Relaxed structures: Pbcn MgNb2O6(110) on I4/mmm Ba2ZrS4(001)

1 cell of MgNb2O6(110) on 3 of Ba2ZrS4(001), with [001] along [010]; the film is strained by −1.1% and −2.5% in the plane and +1.9% along its normal. The learned potential PET-MAD placed the film on the substrate, for up to three pairs of terminations. DFT then relaxed up to 6 Å on each side of the interface, with the rest of the substrate held and the rest of the film rigid, and the same atoms of each slab alone.

The interface (18 Ba, 16 Mg, 32 Nb, 96 O, 36 S and 9 Zr atoms), relaxed in r2SCAN+rVV10:
207
Lattice="4.9585 0 0 0 14.8754 0 0 0 57.6" pbc="T T F"
S 4.952 4.953 6.851
S 4.952 9.911 6.851
S 4.952 14.87 6.851
Ba 2.486 2.478 7.286
Ba 2.486 7.436 7.286
Ba 2.486 12.395 7.286
S 0.006 2.477 9.425
Zr 0.003 4.956 9.389
S 2.48 4.956 9.424
S 0.006 7.435 9.425
Zr 0.003 9.915 9.389
S 2.48 9.915 9.424
S 0.006 12.393 9.425
Zr 0.003 14.873 9.389
S 2.48 14.873 9.424
Ba 2.479 2.479 11.661
Ba 2.479 7.438 11.661
Ba 2.479 12.396 11.661
S 0 0 12.004
S 0 4.958 12.004
S 0 9.917 12.004
S 2.479 2.479 14.727
S 2.479 7.438 14.727
S 2.479 12.396 14.727
Ba 0 0 15.07
Ba 0 4.958 15.07
Ba 0 9.917 15.07
S 2.479 0 17.306
S 0 2.479 17.306
Zr 2.479 2.479 17.306
S 2.479 4.958 17.306
S 0 7.438 17.306
Zr 2.479 7.438 17.306
S 2.479 9.917 17.306
S 0 12.396 17.306
Zr 2.479 12.396 17.306
Ba 0 0 19.543
Ba 0 4.958 19.543
Ba 0 9.917 19.543
S 2.479 2.479 19.886
S 2.479 7.438 19.886
S 2.479 12.396 19.886
S 0 0 22.609
S 0 4.958 22.609
S 0 9.917 22.609
Ba 2.479 2.479 22.952
Ba 2.479 7.438 22.952
Ba 2.479 12.396 22.952
S 0.019 7.457 25.026
S 0.001 2.461 25.127
S 2.46 4.949 25.057
Zr 0.061 14.871 25.104
Zr 4.942 5.003 25.168
Zr 4.936 9.918 25.16
S 2.447 9.959 25.207
S 2.543 0.015 25.27
S 0.009 12.425 25.566
Ba 2.518 2.701 27.282
S 4.86 5.02 27.613
Ba 2.347 7.149 27.557
S 4.67 9.325 27.753
S 0.363 0.311 27.924
Ba 2.78 12.962 28.241
O 3.819 2.757 29.527
O 1.622 10.889 29.614
O 1.763 7.953 29.972
Nb 0.608 9.403 29.963
Nb 4.719 1.275 30.096
O 3.309 0.048 30.253
O 1.158 4.889 30.416
O 4.117 12.281 30.418
O 1.449 2.004 30.826
Mg 2.567 3.586 30.837
O 3.904 9.487 30.923
O 4.207 7.003 31.193
Mg 2.77 11.002 31.214
O 0.794 14.589 31.321
Nb 0.263 5.541 31.817
Nb 4.853 13.022 31.894
O 3.954 1.812 32.048
Nb 2.788 8.109 32.012
O 1.386 9.481 31.985
Nb 2.406 0.712 32.123
O 3.604 4.54 32.129
O 1.528 12.128 32.155
O 1.776 6.575 32.667
O 3.328 13.977 32.802
O 3.955 11.495 33.028
O 1.108 4.1 33.085
O 3.477 8.719 33.574
O 1.677 1.338 33.66
Mg 0.154 9.874 33.736
Mg 0.037 2.498 33.808
Nb 2.628 4.886 33.957
O 4.247 6.075 34.043
Nb 2.475 12.333 34.008
O 0.847 13.497 34.053
O 3.389 3.403 34.627
O 1.708 10.826 34.611
O 4.204 0.9 34.914
O 0.918 8.332 34.898
O 1.694 5.671 35.471
O 3.415 13.115 35.469
Mg 2.565 1.844 35.633
Nb 0.076 6.898 35.592
Mg 2.548 9.28 35.637
Nb 0.079 14.339 35.591
O 0.87 2.938 35.788
O 4.243 10.378 35.789
O 1.692 0.159 36.359
O 3.42 7.595 36.36
O 4.177 5.184 36.785
O 0.932 12.626 36.789
Nb 0.09 3.527 37.298
Nb 0.066 10.966 37.3
O 3.421 2.545 37.396
O 1.693 9.982 37.397
O 0.939 7.173 37.485
O 4.172 14.612 37.483
Nb 2.568 6.191 37.582
Nb 2.546 13.629 37.583
O 1.703 4.532 38.094
O 3.41 11.969 38.095
O 0.943 2.125 38.523
O 4.171 9.562 38.521
O 3.349 6.779 39.093
O 1.762 14.216 39.092
Mg 0.069 0.439 39.245
Mg 0.085 7.874 39.248
Nb 2.557 2.82 39.289
Nb 2.556 10.255 39.29
O 4.177 4.046 39.41
O 0.934 11.479 39.409
O 3.371 1.364 39.956
O 1.742 8.799 39.957
O 0.89 6.289 40.301
O 4.22 13.728 40.296
O 1.694 3.606 40.845
O 3.415 11.05 40.843
Nb 0.076 4.833 40.966
Mg 2.548 7.215 41.011
Nb 0.079 12.274 40.965
Mg 2.565 14.654 41.008
O 0.87 0.873 41.163
O 4.243 8.313 41.163
O 3.42 5.529 41.734
O 1.692 12.97 41.734
O 4.177 3.119 42.159
O 0.932 10.561 42.163
Nb 0.09 1.462 42.672
Nb 0.066 8.901 42.674
O 3.421 0.48 42.77
O 1.693 7.916 42.771
O 0.939 5.108 42.859
O 4.172 12.547 42.857
Nb 2.568 4.126 42.956
Nb 2.546 11.563 42.957
O 1.703 2.466 43.468
O 3.41 9.904 43.469
O 0.943 0.06 43.897
O 4.171 7.497 43.895
O 3.349 4.713 44.468
O 1.762 12.151 44.466
Mg 0.085 5.809 44.622
Mg 0.069 13.249 44.619
Nb 2.557 0.755 44.663
Nb 2.556 8.19 44.664
O 4.177 1.98 44.784
O 0.934 9.414 44.783
O 1.754 6.723 45.317
O 3.359 14.163 45.315
O 0.892 4.215 45.655
O 4.218 11.654 45.65
O 1.72 1.552 46.211
O 3.393 8.989 46.209
Nb 0.106 2.748 46.322
Mg 2.566 5.124 46.338
Nb 0.048 10.188 46.321
Mg 2.545 12.563 46.337
O 4.234 6.244 46.61
O 0.878 13.682 46.61
O 3.479 3.473 47.145
O 1.633 10.911 47.145
O 4.194 1.041 47.479
O 0.917 8.479 47.481
O 1.587 5.654 48.066
Nb 4.924 6.936 48.145
O 3.525 13.095 48.063
Nb 0.188 14.373 48.144
O 0.989 2.974 48.254
O 4.122 10.413 48.252
Nb 2.668 2.064 48.385
Nb 2.444 9.503 48.386
O 1.728 0.418 48.882
O 3.384 7.855 48.884
O 4.131 5.51 49.431
O 0.981 12.947 49.43
Mg 0.071 3.804 49.812
Nb 2.267 5.97 49.795
Mg 0.08 11.243 49.811
Nb 2.843 13.411 49.791
O 3.435 2.691 49.852
O 1.676 10.13 49.852
O 1.065 7.354 49.96
O 4.046 14.795 49.956
O 1.552 4.649 50.786
O 3.559 12.091 50.783

The strained slab of Pbcn MgNb2O6(110) alone (16 Mg, 32 Nb and 96 O atoms), relaxed in r2SCAN+rVV10:
144
Lattice="4.9585 0 0 0 14.8754 0 0 0 34.56" pbc="T T F"
O 4.046 3.003 6.637
O 1.083 10.44 6.638
O 3.542 0.294 7.447
O 1.588 7.732 7.448
Nb 4.764 1.664 7.594
Mg 2.562 3.85 7.606
O 0.967 4.97 7.553
Nb 0.365 9.101 7.596
Mg 2.568 11.288 7.607
O 4.163 12.408 7.553
O 1.658 2.158 7.997
O 3.471 9.595 7.999
O 4.213 7.248 8.507
O 0.916 14.686 8.507
Nb 0.2 5.608 9.014
Nb 4.93 13.045 9.015
O 3.484 4.683 9.158
O 1.646 12.12 9.158
Nb 2.462 0.736 9.259
O 4.077 1.996 9.329
Nb 2.668 8.175 9.262
O 1.052 9.432 9.331
O 1.725 6.616 9.927
O 3.404 14.054 9.925
O 1.009 4.185 10.257
O 4.12 11.623 10.258
O 1.762 1.407 10.799
O 3.368 8.845 10.801
Mg 0.098 2.533 11.057
Nb 2.595 4.911 11.078
Mg 0.074 9.971 11.059
Nb 2.535 12.349 11.079
O 4.207 6.112 11.189
O 0.922 13.55 11.189
O 3.383 3.444 11.748
O 1.747 10.882 11.75
O 4.24 0.932 12.085
O 0.89 8.368 12.087
O 1.703 5.677 12.621
O 3.424 13.121 12.618
Nb 0.085 6.903 12.742
Nb 0.088 14.345 12.741
Mg 2.574 1.849 12.783
Mg 2.557 9.286 12.786
O 0.879 2.943 12.938
O 4.252 10.384 12.938
O 1.7 0.165 13.509
O 3.429 7.6 13.509
O 4.186 5.19 13.934
O 0.941 12.632 13.938
Nb 0.099 3.533 14.448
Nb 0.075 10.972 14.449
O 3.43 2.551 14.546
O 1.702 9.987 14.546
O 0.948 7.178 14.634
O 4.181 14.618 14.632
Nb 2.577 6.197 14.732
Nb 2.555 13.634 14.732
O 1.712 4.537 15.243
O 3.419 11.975 15.244
O 0.952 2.131 15.672
O 4.18 9.567 15.67
O 3.358 6.784 16.243
O 1.771 14.221 16.242
Mg 0.078 0.444 16.394
Nb 2.566 2.826 16.439
Mg 0.094 7.879 16.397
Nb 2.565 10.261 16.439
O 4.186 4.051 16.56
O 0.943 11.485 16.559
O 3.38 1.369 17.105
O 1.751 8.805 17.107
O 0.899 6.295 17.45
O 4.229 13.733 17.445
O 1.703 3.611 17.995
O 3.424 11.055 17.992
Nb 0.085 4.838 18.116
Nb 0.088 12.279 18.115
Mg 2.557 7.22 18.16
Mg 2.574 14.659 18.157
O 0.879 0.878 18.312
O 4.252 8.318 18.312
O 3.429 5.535 18.884
O 1.7 12.975 18.883
O 4.186 3.124 19.308
O 0.941 10.566 19.312
Nb 0.099 1.467 19.822
Nb 0.075 8.906 19.823
O 3.43 0.485 19.92
O 1.702 7.922 19.92
O 0.948 5.113 20.008
O 4.181 12.552 20.006
Nb 2.577 4.131 20.106
Nb 2.555 11.569 20.106
O 1.712 2.472 20.617
O 3.419 9.909 20.618
O 0.952 0.065 21.047
O 4.18 7.502 21.044
O 3.358 4.719 21.617
O 1.771 12.156 21.616
Nb 2.566 0.76 21.813
Mg 0.094 5.814 21.771
Nb 2.565 8.195 21.813
Mg 0.078 13.254 21.768
O 4.186 1.986 21.934
O 0.943 9.42 21.933
O 1.763 6.728 22.466
O 3.368 14.168 22.464
O 0.901 4.221 22.804
O 4.227 11.66 22.8
O 1.729 1.557 23.36
O 3.402 8.995 23.359
Nb 0.115 2.754 23.472
Mg 2.575 5.129 23.488
Nb 0.057 10.194 23.471
Mg 2.554 12.568 23.487
O 4.243 6.249 23.76
O 0.887 13.687 23.759
O 3.488 3.478 24.295
O 1.642 10.916 24.295
O 4.203 1.047 24.628
O 0.926 8.484 24.631
O 1.596 5.66 25.215
O 3.534 13.1 25.213
Nb 4.933 6.941 25.295
Nb 0.197 14.378 25.294
O 0.998 2.98 25.404
O 4.131 10.418 25.401
Nb 2.677 2.07 25.534
Nb 2.453 9.508 25.535
O 1.737 0.423 26.032
O 3.393 7.861 26.033
O 4.14 5.515 26.581
O 0.99 12.953 26.579
Nb 2.276 5.975 26.944
Nb 2.852 13.416 26.941
O 3.444 2.697 27.001
Mg 0.08 3.809 26.961
O 1.685 10.135 27.001
Mg 0.089 11.248 26.961
O 1.074 7.36 27.109
O 4.056 14.801 27.105
O 1.561 4.654 27.936
O 3.568 12.097 27.932
